Relaxed structures from a DFT study of Re on Ti's site in free-standing monolayer TiS3

They can include metastable forms and reference structures, such as a clean host or a free molecule. Learned potentials proposed many of the starting structures, and made any amorphous part.

A slab (ReS144Ti47, charge -2, net moment 1 μB), relaxed in r2SCAN+rVV10:
192
Lattice="20.407 0 0 0 20.027 0 0 0 22" pbc="T T F"
S 3.408 1.503 7.942
S 3.426 16.446 7.945
S 3.439 18.485 7.908
S 6.799 1.483 7.986
S 10.2 1.481 8.002
S 13.607 1.477 8.029
S 20.385 1.48 7.97
S 3.409 3.54 7.972
S 6.813 3.519 7.988
S 10.213 3.517 8.009
S 13.618 3.514 8.033
S 17.014 3.496 8.039
S 20.388 3.518 8.032
S -0.002 6.483 8.026
S 3.396 6.483 8.02
S 6.805 6.483 8.013
S 10.215 6.484 8.018
S 13.62 6.482 8.03
S 17.017 6.471 8.047
S 0 8.52 8.044
S 3.394 8.518 8.026
S 6.805 8.519 8.015
S 10.216 8.52 8.02
S 13.622 8.518 8.035
S 17.02 8.507 8.038
S 3.395 11.469 8.02
S 6.809 11.476 8.009
S 10.219 11.484 8.018
S 13.621 11.493 8.031
S 17.014 11.492 8.042
S 20.401 11.481 8.033
S 0.001 13.518 8.023
S 3.398 13.504 8.008
S 6.807 13.512 8.006
S 10.216 13.52 8.015
S 13.621 13.529 8.03
S 17.018 13.528 8.033
S 6.823 16.482 7.979
S 10.221 16.49 8.007
S 13.624 16.504 8.033
S 17.005 16.506 8.048
S 20.378 16.482 7.993
S 6.823 18.519 7.98
S 10.219 18.526 8.005
S 13.622 18.54 8.037
S 17.009 18.542 8.026
S 20.399 18.521 7.964
S 16.998 1.46 8.051
Ti 1.717 2.482 9.45
Ti 1.737 17.493 9.409
Ti 5.104 2.496 9.485
Ti 8.5 2.495 9.504
Ti 11.898 2.496 9.522
Ti 18.71 2.457 9.535
Ti 1.699 7.495 9.536
Ti 5.104 7.499 9.52
Ti 8.509 7.5 9.519
Ti 11.914 7.5 9.531
Ti 15.316 7.496 9.545
Ti 1.7 12.5 9.527
Ti 5.106 12.494 9.512
Ti 8.51 12.5 9.515
Ti 11.915 12.508 9.529
Ti 15.317 12.514 9.544
Ti 18.713 12.51 9.544
Ti 5.114 17.498 9.471
Ti 8.509 17.508 9.501
Ti 11.908 17.515 9.523
Ti 18.704 17.542 9.522
Ti 15.302 2.49 9.551
Ti 18.715 7.493 9.551
Ti 15.314 17.53 9.555
S 1.821 19.997 10.197
S 18.749 0.003 10.444
S 1.683 4.975 10.421
S 5.101 4.992 10.398
S 8.507 4.995 10.405
S 11.913 4.995 10.421
S 15.32 4.988 10.439
S 18.733 4.953 10.45
S 1.699 10 10.43
S 5.104 9.997 10.416
S 8.51 10 10.414
S 11.915 10.003 10.423
S 15.318 10.005 10.433
S 18.713 10.002 10.437
S 1.69 15.013 10.399
S 5.105 15.001 10.385
S 8.508 15.005 10.398
S 11.913 15.011 10.418
S 15.32 15.026 10.435
S 18.725 15.048 10.437
S 5.112 20.013 10.353
S 8.493 20.014 10.389
S 11.88 20.016 10.406
S 15.308 20.021 10.449
S 3.375 2.486 11.24
S 3.388 17.505 11.218
S 0.062 17.587 11.247
S 0.031 2.347 11.304
S 6.782 2.492 11.258
S 10.188 2.492 11.277
S 13.591 2.492 11.296
S 17.013 2.489 11.317
S 0.008 7.489 11.315
S 3.405 7.491 11.291
S 6.806 7.495 11.283
S 10.207 7.497 11.289
S 13.611 7.497 11.303
S 17.018 7.492 11.312
S 0.006 12.515 11.306
S 3.408 12.504 11.282
S 6.806 12.503 11.278
S 10.207 12.506 11.287
S 13.613 12.513 11.301
S 17.018 12.523 11.31
S 6.787 17.507 11.251
S 10.194 17.509 11.277
S 13.601 17.517 11.301
S 17.03 17.552 11.32
Re 0.246 19.961 11.967
Ti 3.297 0 12.09
Ti 3.409 15.011 12.148
Ti 6.734 20.01 12.134
Ti 0.013 5.004 12.217
Ti 3.408 4.986 12.164
Ti 6.806 4.987 12.165
Ti 10.206 4.99 12.177
Ti 13.611 4.989 12.195
Ti 17.023 4.976 12.21
Ti 0.005 10.003 12.203
Ti 3.408 10 12.186
Ti 6.809 10 12.178
Ti 10.209 10.002 12.182
Ti 13.611 10.005 12.193
Ti 17.013 10.007 12.201
Ti 0.012 15.008 12.198
Ti 6.804 15.01 12.156
Ti 10.203 15.01 12.173
Ti 13.608 15.019 12.191
Ti 17.018 15.049 12.202
Ti 10.155 20 12.161
Ti 13.561 19.996 12.168
Ti 16.989 0.065 12.269
S 5.018 1.005 13.63
S 8.425 1.001 13.646
S 1.722 18.972 13.616
S 5.051 19.003 13.63
S 18.939 19.263 13.571
S 1.575 0.948 13.688
S 11.797 1.001 13.658
S 15.085 1.024 13.697
S 1.734 3.956 13.676
S 5.114 3.966 13.672
S 8.51 3.969 13.679
S 11.915 3.973 13.697
S 15.331 3.975 13.72
S 18.751 3.958 13.719
S 1.722 5.993 13.716
S 5.104 6.002 13.668
S 8.496 6.006 13.674
S 11.896 6.01 13.686
S 15.303 6.011 13.694
S 18.707 6.006 13.702
S 1.714 8.975 13.69
S 5.111 8.984 13.69
S 8.509 8.983 13.686
S 11.909 8.986 13.694
S 15.312 8.992 13.707
S 18.716 8.999 13.721
S 1.71 11.012 13.709
S 5.109 11.021 13.684
S 8.505 11.02 13.685
S 11.904 11.022 13.692
S 15.307 11.029 13.698
S 18.711 11.036 13.696
S 1.729 13.982 13.667
S 5.107 14.002 13.664
S 8.501 13.995 13.672
S 11.908 13.996 13.687
S 15.322 14.018 13.701
S 18.722 14.045 13.718
S 1.716 16.017 13.695
S 5.101 16.038 13.654
S 8.494 16.031 13.669
S 11.891 16.032 13.687
S 15.297 16.054 13.698
S 18.726 16.087 13.69
S 8.468 18.995 13.664
S 11.902 18.997 13.696
S 15.357 19.039 13.749
S 18.206 1.059 14.092

A slab (ReS144Ti47, charge -2, net moment 1 μB), relaxed in r2SCAN+rVV10:
192
Lattice="20.407 0 0 0 20.027 0 0 0 22" pbc="T T F"
S -0.001 1.493 8.114
S -0.001 18.516 8.113
S 3.415 1.481 8.152
S 6.806 1.478 8.19
S 10.202 1.475 8.2
S 13.598 1.478 8.189
S 16.989 1.481 8.152
S -0.001 3.529 8.175
S 3.409 3.517 8.168
S 6.806 3.513 8.196
S 10.202 3.51 8.202
S 13.599 3.514 8.196
S 16.995 3.517 8.167
S -0.002 6.489 8.202
S 3.393 6.482 8.208
S 6.797 6.483 8.201
S 10.202 6.482 8.201
S 13.608 6.483 8.201
S 17.011 6.482 8.209
S -0.001 8.525 8.214
S 3.393 8.518 8.206
S 6.798 8.52 8.204
S 10.202 8.519 8.202
S 13.606 8.52 8.204
S 17.011 8.518 8.206
S -0.001 11.483 8.214
S 3.394 11.491 8.207
S 6.798 11.489 8.204
S 10.202 11.49 8.202
S 13.606 11.489 8.203
S 17.011 11.49 8.207
S -0.001 13.519 8.201
S 3.393 13.526 8.208
S 6.797 13.525 8.201
S 10.202 13.526 8.201
S 13.607 13.526 8.201
S 17.011 13.526 8.208
S -0.001 16.479 8.175
S 3.409 16.491 8.168
S 6.806 16.495 8.196
S 10.202 16.498 8.202
S 13.599 16.495 8.195
S 16.995 16.491 8.167
S 3.415 18.527 8.151
S 6.806 18.531 8.189
S 10.202 18.534 8.2
S 13.598 18.531 8.189
S 16.99 18.527 8.15
Ti 1.708 2.485 9.641
Ti 18.697 2.485 9.642
Ti 1.707 17.524 9.641
Ti 18.697 17.524 9.641
Ti 5.103 2.494 9.692
Ti 8.502 2.493 9.708
Ti 11.902 2.493 9.708
Ti 15.301 2.494 9.692
Ti 1.696 7.5 9.715
Ti 5.099 7.5 9.709
Ti 8.501 7.5 9.707
Ti 11.903 7.5 9.707
Ti 15.306 7.5 9.709
Ti 18.708 7.5 9.715
Ti 1.696 12.509 9.715
Ti 5.099 12.509 9.709
Ti 8.501 12.509 9.707
Ti 11.903 12.509 9.707
Ti 15.305 12.509 9.709
Ti 18.708 12.509 9.714
Ti 5.103 17.515 9.692
Ti 8.502 17.516 9.708
Ti 11.902 17.516 9.708
Ti 15.301 17.515 9.692
S 1.702 20.018 10.51
S 18.702 20.018 10.51
S 1.681 4.97 10.603
S 5.095 4.992 10.595
S 8.5 4.995 10.599
S 11.904 4.995 10.599
S 15.31 4.992 10.595
S 18.723 4.969 10.603
S 1.696 10.004 10.61
S 5.096 10.004 10.603
S 8.5 10.004 10.6
S 11.904 10.004 10.6
S 15.308 10.004 10.603
S 18.708 10.004 10.61
S 1.681 15.039 10.603
S 5.095 15.017 10.595
S 8.5 15.014 10.599
S 11.904 15.014 10.599
S 15.309 15.017 10.594
S 18.723 15.039 10.603
S 5.097 20.018 10.578
S 8.498 20.018 10.604
S 11.906 20.018 10.604
S 15.307 20.018 10.578
S -0.001 2.388 11.43
S 3.377 2.484 11.44
S 17.027 2.484 11.44
S 3.378 17.524 11.439
S 17.026 17.525 11.439
S -0.002 17.621 11.43
S 6.791 2.49 11.467
S 10.202 2.49 11.475
S 13.613 2.489 11.467
S -0.002 7.496 11.487
S 3.395 7.494 11.476
S 6.798 7.499 11.473
S 10.202 7.5 11.472
S 13.606 7.498 11.473
S 17.009 7.494 11.476
S -0.002 12.512 11.487
S 3.395 12.514 11.476
S 6.798 12.51 11.473
S 10.202 12.509 11.473
S 13.606 12.51 11.473
S 17.009 12.514 11.476
S 6.791 17.519 11.467
S 10.202 17.518 11.475
S 13.613 17.519 11.467
Re -0.001 20.018 12.237
Ti 3.345 20.018 12.296
Ti 17.059 20.018 12.296
Ti -0.001 5.03 12.381
Ti 3.398 4.994 12.358
Ti 6.799 4.994 12.362
Ti 10.202 4.995 12.365
Ti 13.605 4.994 12.362
Ti 17.007 4.994 12.359
Ti -0.001 10.004 12.378
Ti 3.4 10.004 12.371
Ti 6.801 10.004 12.365
Ti 10.202 10.004 12.364
Ti 13.603 10.004 12.365
Ti 17.004 10.005 12.371
Ti -0.001 14.979 12.38
Ti 3.398 15.015 12.358
Ti 6.799 15.015 12.362
Ti 10.202 15.013 12.365
Ti 13.605 15.015 12.362
Ti 17.007 15.015 12.358
Ti 6.777 20.018 12.355
Ti 10.202 20.018 12.367
Ti 13.627 20.018 12.355
S 1.616 0.994 13.804
S 5.035 1.008 13.84
S 15.369 1.008 13.84
S 18.788 0.995 13.801
S 1.616 19.014 13.801
S 5.034 19.001 13.841
S 15.369 19.001 13.841
S 18.788 19.015 13.803
S 8.482 1.009 13.865
S 11.923 1.009 13.865
S 1.693 3.978 13.873
S 5.093 3.974 13.869
S 8.498 3.978 13.873
S 11.906 3.978 13.873
S 15.312 3.974 13.87
S 18.712 3.979 13.876
S 1.712 6.014 13.887
S 5.101 6.01 13.866
S 8.5 6.014 13.868
S 11.904 6.014 13.868
S 15.303 6.01 13.866
S 18.692 6.015 13.886
S 1.7 8.986 13.88
S 5.1 8.986 13.874
S 8.501 8.986 13.871
S 11.903 8.986 13.871
S 15.303 8.986 13.874
S 18.703 8.987 13.882
S 1.7 11.022 13.882
S 5.101 11.023 13.874
S 8.502 11.022 13.871
S 11.903 11.022 13.871
S 15.304 11.023 13.875
S 18.704 11.023 13.88
S 1.711 13.994 13.886
S 5.1 13.999 13.867
S 8.5 13.995 13.868
S 11.903 13.995 13.868
S 15.303 13.999 13.866
S 18.691 13.996 13.887
S 1.693 16.03 13.874
S 5.093 16.035 13.868
S 8.499 16.031 13.873
S 11.907 16.03 13.873
S 15.313 16.035 13.869
S 18.712 16.031 13.872
S 8.481 19 13.865
S 11.922 19 13.865

A slab (ReS144Ti47, charge -2, net moment 1 μB), relaxed in r2SCAN+rVV10:
192
Lattice="20.407 0 0 0 20.027 0 0 0 22" pbc="T T F"
S 16.998 1.505 7.941
S 16.98 16.447 7.946
S 16.969 18.485 7.907
S 0.021 1.482 7.968
S 3.409 1.461 8.05
S 6.8 1.479 8.028
S 10.206 1.483 8.002
S 13.607 1.485 7.985
S 0.019 3.52 8.032
S 3.394 3.497 8.038
S 6.789 3.515 8.032
S 10.194 3.519 8.008
S 13.595 3.522 7.987
S 16.999 3.542 7.971
S 0.001 6.486 8.024
S 3.389 6.472 8.047
S 6.786 6.484 8.03
S 10.191 6.486 8.018
S 13.601 6.486 8.012
S 17.01 6.485 8.019
S 0 8.522 8.045
S 3.387 8.509 8.037
S 6.785 8.521 8.035
S 10.191 8.522 8.02
S 13.601 8.522 8.015
S 17.012 8.521 8.026
S 0.005 11.484 8.033
S 3.393 11.494 8.043
S 6.785 11.495 8.032
S 10.187 11.486 8.019
S 13.596 11.478 8.009
S 17.011 11.471 8.021
S -0.001 13.52 8.025
S 3.388 13.53 8.033
S 6.786 13.531 8.031
S 10.191 13.522 8.015
S 13.6 13.514 8.007
S 17.008 13.506 8.009
S 0.029 16.485 7.994
S 6.783 16.505 8.034
S 10.185 16.491 8.008
S 13.583 16.483 7.979
S 0.009 18.523 7.965
S 3.398 18.544 8.026
S 6.785 18.541 8.037
S 10.188 18.528 8.005
S 13.584 18.52 7.981
S 3.402 16.507 8.051
Ti 18.689 2.484 9.448
Ti 18.67 17.494 9.409
Ti 1.697 2.459 9.533
Ti 5.106 2.492 9.55
Ti 8.509 2.498 9.521
Ti 11.907 2.497 9.503
Ti 15.303 2.498 9.483
Ti 5.09 7.498 9.545
Ti 8.493 7.502 9.531
Ti 11.897 7.503 9.519
Ti 15.303 7.501 9.52
Ti 18.707 7.496 9.536
Ti 1.694 12.512 9.545
Ti 5.09 12.516 9.545
Ti 8.492 12.51 9.53
Ti 11.896 12.502 9.516
Ti 15.3 12.496 9.513
Ti 18.706 12.501 9.528
Ti 1.702 17.545 9.524
Ti 8.499 17.517 9.524
Ti 11.898 17.51 9.502
Ti 15.292 17.5 9.471
Ti 1.691 7.494 9.55
Ti 5.093 17.532 9.556
S 18.584 19.998 10.195
S 1.657 0.006 10.445
S 1.673 4.954 10.449
S 5.086 4.991 10.438
S 8.494 4.998 10.42
S 11.899 4.997 10.404
S 15.305 4.994 10.397
S 18.723 4.977 10.42
S 1.693 10.004 10.437
S 5.088 10.007 10.433
S 8.491 10.005 10.423
S 11.896 10.002 10.414
S 15.302 9.999 10.416
S 18.707 10.002 10.43
S 5.087 15.028 10.436
S 8.493 15.013 10.418
S 11.898 15.007 10.399
S 15.302 15.003 10.386
S 18.717 15.015 10.401
S 1.682 15.05 10.438
S 5.1 20.023 10.448
S 8.528 20.018 10.405
S 11.915 20.016 10.389
S 15.295 20.014 10.352
S 17.032 2.487 11.239
S 17.019 17.506 11.218
S 20.345 17.591 11.249
S 20.375 2.35 11.302
S 3.394 2.491 11.316
S 6.817 2.495 11.295
S 10.219 2.495 11.276
S 13.625 2.494 11.257
S 3.388 7.493 11.312
S 6.795 7.499 11.302
S 10.199 7.499 11.289
S 13.6 7.497 11.283
S 17.001 7.492 11.291
S 20.398 7.491 11.314
S 3.388 12.525 11.311
S 6.794 12.515 11.302
S 10.199 12.508 11.287
S 13.6 12.505 11.279
S 16.999 12.506 11.283
S 20.4 12.517 11.307
S 6.806 17.519 11.302
S 10.213 17.511 11.278
S 13.619 17.509 11.251
S 3.377 17.555 11.321
Re 20.159 19.966 11.965
Ti 17.11 0.002 12.088
Ti 16.997 15.012 12.149
Ti 13.672 20.013 12.134
Ti 3.383 4.978 12.21
Ti 6.795 4.991 12.194
Ti 10.2 4.992 12.177
Ti 13.6 4.989 12.164
Ti 16.998 4.988 12.163
Ti 20.393 5.006 12.216
Ti 3.393 10.009 12.202
Ti 6.795 10.007 12.193
Ti 10.197 10.004 12.182
Ti 13.598 10.002 12.178
Ti 16.998 10.002 12.186
Ti 20.401 10.005 12.203
Ti 6.798 15.021 12.192
Ti 10.203 15.012 12.174
Ti 13.602 15.012 12.157
Ti 20.395 15.01 12.199
Ti 3.388 15.051 12.203
Ti 6.846 19.999 12.167
Ti 10.252 20.003 12.161
Ti 3.42 0.067 12.27
S 11.984 1.003 13.645
S 15.392 1.007 13.628
S 15.353 19.006 13.63
S 18.683 18.977 13.617
S 1.466 19.269 13.569
S 5.326 1.026 13.699
S 8.612 1.004 13.657
S 18.834 0.954 13.686
S 1.656 3.959 13.718
S 5.075 3.976 13.718
S 8.491 3.975 13.697
S 11.897 3.971 13.678
S 15.293 3.968 13.671
S 18.673 3.959 13.675
S 1.698 6.008 13.7
S 5.102 6.013 13.694
S 8.51 6.011 13.686
S 11.91 6.007 13.675
S 15.301 6.004 13.667
S 18.683 5.995 13.714
S 1.691 9 13.721
S 5.095 8.993 13.706
S 8.498 8.987 13.693
S 11.898 8.985 13.686
S 15.295 8.986 13.691
S 18.693 8.978 13.691
S 1.694 11.038 13.696
S 5.099 11.03 13.699
S 8.502 11.024 13.693
S 11.901 11.021 13.686
S 15.297 11.023 13.684
S 18.696 11.014 13.708
S 1.686 14.047 13.72
S 5.084 14.019 13.702
S 8.499 13.998 13.688
S 11.905 13.996 13.672
S 15.299 14.004 13.665
S 18.678 13.985 13.669
S 8.515 16.034 13.688
S 11.913 16.033 13.67
S 15.305 16.04 13.654
S 18.69 16.02 13.695
S 1.68 16.089 13.691
S 5.109 16.056 13.699
S 5.053 19.041 13.748
S 8.505 19 13.696
S 11.938 18.998 13.664
S 2.207 1.061 14.093

A slab (ReS144Ti47, net moment 1 μB), relaxed in HSE06:
192
Lattice="20.373 0 0 0 20.0266 0 0 0 22" pbc="T T F"
S 16.967 1.514 7.945
S 16.942 18.482 7.913
S 0.023 1.483 7.979
S 6.789 1.485 8.039
S 10.188 1.49 8.01
S 13.584 1.491 7.995
S 0.022 3.509 8.042
S 6.778 3.51 8.04
S 10.178 3.515 8.015
S 13.573 3.517 7.995
S 16.972 3.539 7.98
S 0.003 6.491 8.038
S 6.778 6.49 8.041
S 10.176 6.492 8.028
S 13.58 6.492 8.023
S 16.984 6.492 8.03
S 3.383 8.503 8.047
S 6.775 8.515 8.044
S 10.175 8.517 8.03
S 13.581 8.517 8.023
S 16.987 8.517 8.035
S 0.007 11.493 8.044
S 6.774 11.503 8.041
S 10.171 11.494 8.028
S 13.575 11.486 8.018
S 16.985 11.48 8.03
S 0.002 13.518 8.036
S 3.386 13.529 8.046
S 6.777 13.528 8.042
S 10.176 13.519 8.025
S 13.579 13.511 8.016
S 16.983 13.504 8.02
S 0.031 16.498 8.006
S 6.771 16.514 8.042
S 10.168 16.5 8.015
S 13.56 16.492 7.985
S 16.952 16.456 7.952
S 0.014 18.524 7.975
S 3.397 18.544 8.042
S 6.776 18.539 8.047
S 10.174 18.525 8.011
S 13.566 18.517 7.989
S 3.406 1.465 8.064
S 3.387 3.49 8.051
S 3.386 6.478 8.058
S 0.003 8.516 8.053
S 3.388 11.504 8.051
S 3.394 16.519 8.059
Ti 18.658 2.481 9.437
Ti 18.639 17.502 9.397
Ti 1.696 2.453 9.528
Ti 5.099 2.491 9.542
Ti 8.495 2.499 9.51
Ti 11.886 2.498 9.491
Ti 15.277 2.499 9.472
Ti 1.692 7.495 9.541
Ti 5.085 7.498 9.536
Ti 8.481 7.503 9.521
Ti 11.879 7.503 9.509
Ti 15.278 7.502 9.51
Ti 18.678 7.498 9.526
Ti 1.694 12.515 9.535
Ti 5.084 12.519 9.535
Ti 8.48 12.512 9.52
Ti 11.878 12.505 9.505
Ti 15.276 12.499 9.502
Ti 18.677 12.505 9.519
Ti 5.087 17.535 9.547
Ti 8.486 17.52 9.512
Ti 11.878 17.512 9.488
Ti 15.267 17.503 9.459
Ti 1.702 17.554 9.518
S 18.538 20 10.181
S 15.268 20.017 10.346
S 1.658 0.008 10.444
S 5.098 -0.002 10.445
S 1.672 4.958 10.443
S 5.08 4.992 10.43
S 8.482 5 10.412
S 11.881 5 10.395
S 15.282 4.997 10.388
S 18.695 4.984 10.412
S 1.692 10.006 10.429
S 5.083 10.009 10.425
S 8.479 10.007 10.415
S 11.879 10.004 10.405
S 15.279 10.001 10.407
S 18.678 10.005 10.422
S 5.08 15.03 10.428
S 8.48 15.014 10.409
S 11.879 15.008 10.389
S 15.277 15.004 10.376
S 18.689 15.014 10.391
S 1.678 15.052 10.431
S 8.518 20.019 10.398
S 11.895 20.017 10.379
S 13.602 2.499 11.235
S 17.006 2.493 11.217
S 13.599 17.508 11.228
S 16.995 17.505 11.195
S 20.308 17.6 11.23
S 20.337 2.346 11.283
S 3.39 2.496 11.3
S 6.807 2.498 11.276
S 10.203 2.499 11.256
S 3.385 7.496 11.292
S 6.786 7.501 11.283
S 10.184 7.502 11.27
S 13.58 7.5 11.263
S 16.974 7.495 11.271
S 20.367 7.495 11.296
S 3.385 12.526 11.291
S 6.785 12.516 11.283
S 10.184 12.509 11.267
S 13.579 12.506 11.258
S 16.972 12.509 11.262
S 20.369 12.519 11.288
S 3.374 17.55 11.303
S 6.798 17.518 11.282
S 10.199 17.51 11.256
Re 20.112 19.97 11.948
Ti 17.088 0.003 12.069
Ti 13.58 4.989 12.146
Ti 16.972 4.99 12.145
Ti 13.58 15.016 12.138
Ti 16.971 15.016 12.129
Ti 10.233 20.005 12.146
Ti 13.645 20.016 12.116
Ti 3.382 4.977 12.194
Ti 6.788 4.991 12.177
Ti 10.186 4.992 12.159
Ti 20.363 5.012 12.2
Ti 3.39 10.011 12.183
Ti 6.786 10.009 12.175
Ti 10.182 10.006 12.164
Ti 13.577 10.004 12.16
Ti 16.972 10.004 12.167
Ti 20.37 10.007 12.186
Ti 6.789 15.025 12.175
Ti 10.188 15.015 12.156
Ti 20.363 15.008 12.183
Ti 3.385 15.056 12.185
Ti 6.836 20.001 12.155
Ti 3.42 0.068 12.269
S 1.461 19.282 13.539
S 8.591 1 13.625
S 11.955 1 13.612
S 15.357 1.002 13.587
S 11.882 3.977 13.639
S 15.273 3.972 13.63
S 18.647 3.969 13.638
S 11.893 6.002 13.638
S 15.278 5.997 13.631
S 11.881 8.993 13.649
S 11.883 11.018 13.647
S 15.273 11.019 13.647
S 11.89 14.007 13.635
S 15.278 14.013 13.625
S 18.649 13.993 13.633
S 8.5 16.032 13.65
S 11.892 16.032 13.63
S 15.279 16.038 13.613
S 11.925 19.004 13.626
S 15.331 19.012 13.584
S 18.652 18.985 13.595
S 18.785 0.949 13.663
S 5.318 1.025 13.667
S 1.657 3.965 13.678
S 5.075 3.983 13.68
S 8.484 3.982 13.658
S 1.696 6 13.669
S 5.095 6.008 13.658
S 8.498 6.007 13.65
S 18.652 5.995 13.677
S 1.691 9.005 13.68
S 5.089 9.002 13.669
S 8.486 8.995 13.656
S 15.273 8.993 13.651
S 18.665 8.987 13.655
S 1.693 11.031 13.662
S 5.092 11.027 13.661
S 8.49 11.02 13.655
S 18.665 11.012 13.67
S 5.079 14.03 13.667
S 8.489 14.007 13.652
S 1.686 14.051 13.681
S 18.658 16.017 13.653
S 1.676 16.082 13.653
S 5.1 16.055 13.659
S 5.067 19.049 13.724
S 8.506 19.006 13.66
S 2.245 1.037 14.087

A slab (ReS144Ti47, charge -1), relaxed in HSE06:
192
Lattice="20.373 0 0 0 20.0266 0 0 0 22" pbc="T T F"
S 0.001 1.491 8.141
S 0.001 18.517 8.141
S 3.412 1.484 8.176
S 6.798 1.483 8.208
S 10.187 1.48 8.217
S 13.576 1.483 8.209
S 16.961 1.484 8.177
S 0.001 3.517 8.21
S 3.401 3.51 8.191
S 6.795 3.509 8.21
S 10.187 3.506 8.215
S 13.578 3.509 8.21
S 16.972 3.511 8.191
S 0 6.494 8.216
S 3.389 6.487 8.222
S 6.787 6.489 8.215
S 10.186 6.488 8.214
S 13.585 6.489 8.215
S 16.984 6.487 8.222
S 0 8.519 8.228
S 3.389 8.512 8.22
S 6.788 8.515 8.216
S 10.186 8.514 8.214
S 13.585 8.515 8.216
S 16.984 8.512 8.219
S 0 11.49 8.227
S 3.389 11.496 8.219
S 6.788 11.494 8.216
S 10.186 11.495 8.214
S 13.585 11.494 8.216
S 16.984 11.496 8.219
S 0 13.515 8.216
S 3.389 13.522 8.222
S 6.787 13.52 8.214
S 10.186 13.521 8.214
S 13.586 13.52 8.214
S 16.984 13.522 8.222
S 0.001 16.492 8.209
S 3.401 16.498 8.191
S 6.795 16.499 8.21
S 10.187 16.502 8.215
S 13.578 16.5 8.21
S 16.972 16.498 8.19
S 3.411 18.525 8.178
S 6.797 18.525 8.208
S 10.186 18.528 8.216
S 13.576 18.526 8.208
S 16.961 18.525 8.177
Ti 1.71 2.477 9.652
Ti 5.102 2.495 9.692
Ti 8.492 2.495 9.705
Ti 11.881 2.495 9.705
Ti 15.271 2.495 9.693
Ti 18.662 2.478 9.651
Ti 1.695 7.501 9.711
Ti 5.093 7.501 9.706
Ti 8.488 7.501 9.703
Ti 11.884 7.501 9.703
Ti 15.28 7.501 9.706
Ti 18.678 7.501 9.711
Ti 1.695 12.508 9.711
Ti 5.093 12.508 9.706
Ti 8.489 12.508 9.703
Ti 11.884 12.508 9.703
Ti 15.28 12.508 9.705
Ti 18.678 12.508 9.711
Ti 1.71 17.532 9.652
Ti 5.102 17.513 9.693
Ti 8.492 17.514 9.705
Ti 11.881 17.514 9.705
Ti 15.271 17.514 9.693
Ti 18.663 17.531 9.65
S 1.713 20.018 10.523
S 18.658 20.018 10.519
S 1.679 4.968 10.606
S 5.088 4.991 10.594
S 8.488 4.994 10.596
S 11.885 4.994 10.597
S 15.285 4.991 10.594
S 18.694 4.968 10.606
S 1.695 10.004 10.608
S 5.089 10.004 10.6
S 8.487 10.004 10.597
S 11.885 10.004 10.597
S 15.284 10.004 10.6
S 18.678 10.004 10.607
S 1.68 15.041 10.606
S 5.089 15.018 10.594
S 8.488 15.015 10.596
S 11.885 15.015 10.596
S 15.285 15.018 10.594
S 18.694 15.041 10.606
S 5.098 20.018 10.579
S 8.487 20.018 10.602
S 11.886 20.018 10.602
S 15.275 20.018 10.58
S -0.002 2.372 11.427
S 3.38 2.482 11.433
S 16.993 2.481 11.433
S 3.381 17.527 11.433
S 16.994 17.527 11.433
S -0.001 17.638 11.426
S 6.785 2.489 11.456
S 10.186 2.49 11.463
S 13.588 2.489 11.457
S 0 7.496 11.473
S 3.392 7.493 11.462
S 6.789 7.498 11.459
S 10.186 7.499 11.459
S 13.584 7.498 11.459
S 16.98 7.493 11.462
S 0 12.512 11.473
S 3.392 12.515 11.463
S 6.789 12.511 11.459
S 10.187 12.51 11.458
S 13.584 12.511 11.459
S 16.981 12.516 11.462
S 6.785 17.52 11.456
S 10.187 17.518 11.463
S 13.589 17.52 11.456
Re 20.37 20.018 12.239
Ti 3.397 4.995 12.347
Ti 16.976 4.996 12.348
Ti 3.398 15.013 12.348
Ti 16.976 15.013 12.347
Ti 3.363 20.019 12.29
Ti 6.779 20.018 12.347
Ti 13.597 20.018 12.346
Ti 17.015 20.017 12.292
Ti 0 5.039 12.371
Ti 6.792 4.995 12.35
Ti 10.186 4.996 12.353
Ti 13.581 4.995 12.35
Ti 0 10.004 12.367
Ti 3.397 10.004 12.358
Ti 6.792 10.004 12.353
Ti 10.186 10.004 12.351
Ti 13.581 10.004 12.353
Ti 16.976 10.004 12.358
Ti 0 14.97 12.37
Ti 6.792 15.014 12.351
Ti 10.187 15.012 12.353
Ti 13.581 15.014 12.35
Ti 10.187 20.018 12.357
S 1.618 0.987 13.782
S 5.039 1.003 13.817
S 8.474 1.004 13.841
S 11.9 1.004 13.841
S 15.335 1.002 13.817
S 18.753 0.989 13.782
S 1.69 3.987 13.842
S 5.087 3.98 13.84
S 8.486 3.984 13.844
S 11.886 3.984 13.844
S 15.286 3.98 13.84
S 18.683 3.989 13.844
S 5.094 6.006 13.837
S 8.487 6.009 13.839
S 11.885 6.009 13.84
S 15.279 6.006 13.838
S 5.094 8.991 13.845
S 8.489 8.991 13.841
S 11.884 8.991 13.841
S 15.279 8.991 13.844
S 5.094 11.018 13.844
S 8.489 11.017 13.841
S 11.884 11.017 13.841
S 15.279 11.017 13.844
S 5.095 14.003 13.838
S 8.488 13.999 13.84
S 11.886 13.999 13.839
S 15.279 14.003 13.837
S 1.69 16.019 13.845
S 5.087 16.029 13.84
S 8.487 16.025 13.844
S 11.886 16.025 13.844
S 15.286 16.029 13.84
S 18.683 16.021 13.842
S 1.62 19.02 13.778
S 5.038 19.006 13.815
S 8.473 19.005 13.841
S 11.9 19.004 13.84
S 15.334 19.005 13.815
S 18.754 19.022 13.787
S 1.713 6.012 13.859
S 18.661 6.015 13.858
S 1.699 8.99 13.85
S 18.674 8.992 13.851
S 1.699 11.016 13.852
S 18.674 11.018 13.851
S 1.713 13.994 13.856
S 18.662 13.996 13.859
